Relaxed structures from a DFT study of a free-standing (110) film of 8 cation layers cut from monoclinic (P21/c) ZrO2; with 1 NH3 taken up on each face per 39 Å² cell

They can include metastable forms, forms that only their symmetry keeps from distorting, and reference structures, such as a clean host or a free molecule. Many lattices were held, and may come from another functional. Learned potentials proposed many of the starting structures, and made any amorphous part.

A film (6 H, 2 N, 32 O and 16 Zr atoms), relaxed in r2SCAN+rVV10:
56
Lattice="5.2913 0 0 -0.8144 7.2829 0 0 0 31.7" pbc="T T F"
H 3.64 4.787 7
H 2.679 3.581 7.606
N 3.278 4.365 7.848
H 2.722 5.103 8.345
O 0.542 1.98 9.361
O 3.308 2.017 9.367
O 2.212 6.385 9.444
Zr 4.642 3.672 9.655
O -0.477 5.806 9.753
Zr 4.574 0.35 9.879
O 1.112 4.017 10.728
Zr 2.002 2.182 10.968
Zr 1.179 6.035 11.125
O 3.719 3.515 11.36
O 0.733 0.477 11.463
O 3.383 0.498 11.57
O 2.4 5.581 12.894
O 1.997 2.642 13.044
O -0.247 5.504 12.957
Zr 3.836 7.273 13.226
Zr 3.75 3.853 13.407
O 4.643 2.019 13.659
O 1.126 0.278 14.383
Zr 1.17 5.724 14.664
Zr 1.117 2.286 14.85
O 2.955 6.907 15.011
O -0.117 4.058 15.108
O 2.526 3.998 15.16
O 2.394 1.813 16.54
O 5.037 1.754 16.591
O 1.148 6.188 16.689
Zr 3.804 3.526 16.85
Zr 3.749 0.088 17.035
O 3.792 5.534 17.315
O 0.274 3.793 18.041
Zr 1.17 1.959 18.292
Zr 0.266 5.824 18.472
O 5.165 0.309 18.742
O 2.92 3.172 18.656
O 2.518 0.232 18.804
O 1.529 5.316 20.131
O 4.18 5.338 20.237
O 1.195 2.296 20.34
Zr 2.92 7.062 20.577
Zr 2.909 3.632 20.732
O 3.801 1.797 20.971
Zr 0.337 5.464 21.821
O 0.096 0.008 21.949
Zr 0.269 2.142 22.045
O 1.602 3.798 22.332
O 4.368 3.833 22.34
O 1.884 6.714 22.256
H 2.19 0.713 23.354
N 1.635 1.451 23.851
H 2.234 2.236 24.091
H 1.275 1.031 24.7

A film (6 H, 2 N, 32 O and 16 Zr atoms), relaxed in r2SCAN+rVV10:
56
Lattice="5.2913 0 0 -0.8144 7.2829 0 0 0 31.3" pbc="T T F"
H 3.788 5.091 7.02
H 2.976 3.669 7.152
N 3.499 4.368 7.671
H 2.473 5.565 8.628
O 0.546 1.988 9.178
O 3.305 1.994 9.186
O 2.206 6.346 9.196
Zr 4.612 3.7 9.371
O -0.494 5.87 9.618
Zr 4.61 0.409 9.691
O 1.088 4.067 10.517
Zr 1.993 2.239 10.752
Zr 1.099 6.037 11.004
O 3.679 3.559 11.141
O 0.702 0.533 11.302
O 3.336 0.461 11.332
O -0.27 5.535 12.736
O 2.365 5.596 12.722
O 1.971 2.655 12.85
Zr 4.609 0.018 13.025
Zr 3.709 3.862 13.177
O 4.606 2.036 13.456
O 1.078 0.293 14.198
Zr 1.135 5.743 14.481
Zr 1.082 2.309 14.656
O 2.911 6.946 14.81
O -0.153 4.081 14.895
O 2.493 4.023 14.96
O 2.356 1.846 16.343
O 5.002 1.789 16.408
O 1.125 6.206 16.494
Zr 3.765 3.561 16.647
Zr 3.715 0.127 16.822
O 3.772 5.576 17.105
O 0.243 3.833 17.847
Zr 1.139 2.008 18.125
Zr 0.242 5.85 18.279
O 2.878 3.214 18.453
O 2.486 0.273 18.582
O 5.121 0.334 18.567
O 4.148 5.335 20.001
O 1.514 5.406 19.97
O 1.173 2.31 20.161
Zr 2.936 7.114 20.299
Zr 2.858 3.629 20.551
O 3.764 1.801 20.786
Zr 0.24 5.459 21.612
O -0.759 7.281 21.684
Zr 0.242 2.168 21.932
O 1.548 3.874 22.117
O 4.306 3.879 22.125
O 1.832 6.802 22.107
H 2.379 0.301 22.674
N 1.363 1.497 23.627
H 1.89 2.195 24.142
H 1.079 0.774 24.28

A film (6 H, 2 N, 32 O and 16 Zr atoms), relaxed in r2SCAN+rVV10:
56
Lattice="5.2913 0 0 -0.8144 7.2829 0 0 0 31.4" pbc="T T F"
H 3.763 5.091 7.023
H 2.957 3.667 7.163
N 3.483 4.367 7.676
H 2.463 5.562 8.632
O 0.539 1.986 9.178
O 3.297 1.992 9.184
O 2.195 6.346 9.196
Zr 4.607 3.699 9.37
O -0.504 5.866 9.623
Zr 4.601 0.406 9.69
O 1.087 4.066 10.512
Zr 1.987 2.236 10.751
Zr 1.093 6.035 11.008
O 3.678 3.55 11.143
O 0.694 0.531 11.302
O 3.33 0.459 11.334
O -0.273 5.529 12.736
O 2.362 5.592 12.722
O 1.962 2.658 12.848
Zr 4.607 0.014 13.023
Zr 3.707 3.857 13.177
O 4.597 2.027 13.468
O 1.088 0.291 14.185
Zr 1.134 5.738 14.486
Zr 1.086 2.301 14.659
O 2.924 6.923 14.816
O -0.154 4.075 14.894
O 2.494 4.017 14.964
O 2.368 1.837 16.338
O 5.011 1.775 16.409
O 1.111 6.224 16.495
Zr 3.778 3.551 16.641
Zr 3.717 0.118 16.823
O 3.761 5.557 17.13
O 0.289 3.837 17.802
Zr 1.148 1.996 18.132
Zr 0.25 5.833 18.292
O 2.933 3.152 18.467
O 2.497 0.257 18.6
O 5.125 0.323 18.567
O 4.159 5.294 19.992
O 1.539 5.395 19.983
O 1.118 2.369 20.131
Zr 2.978 7.083 20.281
Zr 2.867 3.594 20.541
O 3.692 1.733 20.896
O 0.232 0.015 21.532
Zr 0.282 5.409 21.634
Zr 0.227 2.141 21.965
O 1.568 3.811 22.133
O 4.308 3.871 22.127
N 1.998 6.614 22.366
H 2.569 0.181 22.875
H 2.628 6.088 22.968
O 0.838 1.55 23.779
H 1.289 2.152 24.377

A film (6 H, 2 N, 32 O and 16 Zr atoms), relaxed in r2SCAN+rVV10:
56
Lattice="5.2913 0 0 -0.8144 7.2829 0 0 0 31.4" pbc="T T F"
H 3.587 3.705 6.979
O 4.038 4.305 7.577
H 1.428 7.047 8.389
H 2.302 5.673 8.485
N 2.058 6.523 8.992
O 0.563 1.984 9.228
O 3.303 2.045 9.223
Zr 4.644 3.715 9.392
Zr 4.587 0.447 9.724
O 4.637 5.84 9.829
O 1.179 4.123 10.462
Zr 2.003 2.261 10.815
Zr 1.077 6.056 11.081
O 3.754 3.483 11.227
O 3.331 0.461 11.375
O 0.709 0.563 11.365
O -0.255 5.532 12.792
O 2.372 5.599 12.758
O 1.933 2.708 12.89
Zr 4.621 0.023 13.066
Zr 3.719 3.861 13.226
O 4.576 2.017 13.562
O 1.117 0.302 14.219
Zr 1.151 5.739 14.54
Zr 1.094 2.304 14.718
O -0.143 4.081 14.948
O 2.956 6.901 14.867
O 2.501 4.02 15.021
O 2.387 1.835 16.386
O 5.03 1.773 16.46
O 1.118 6.236 16.541
Zr 3.794 3.552 16.69
Zr 3.737 0.116 16.868
O 3.77 5.552 17.19
O 0.312 3.837 17.846
Zr 1.169 1.993 18.182
Zr 0.267 5.83 18.342
O 2.956 3.145 18.518
O 2.516 0.255 18.649
O 5.144 0.322 18.615
O 4.18 5.29 20.042
O 1.559 5.392 20.032
O 1.135 2.369 20.18
Zr 2.998 7.08 20.325
Zr 2.888 3.591 20.592
O 3.711 1.729 20.946
O 0.252 0.012 21.579
Zr 0.303 5.406 21.683
Zr 0.247 2.137 22.016
O 1.588 3.807 22.183
O 4.328 3.868 22.179
N 2.018 6.612 22.414
H 2.588 0.179 22.922
H 2.648 6.088 23.016
O 0.865 1.547 23.828
H 1.318 2.151 24.421
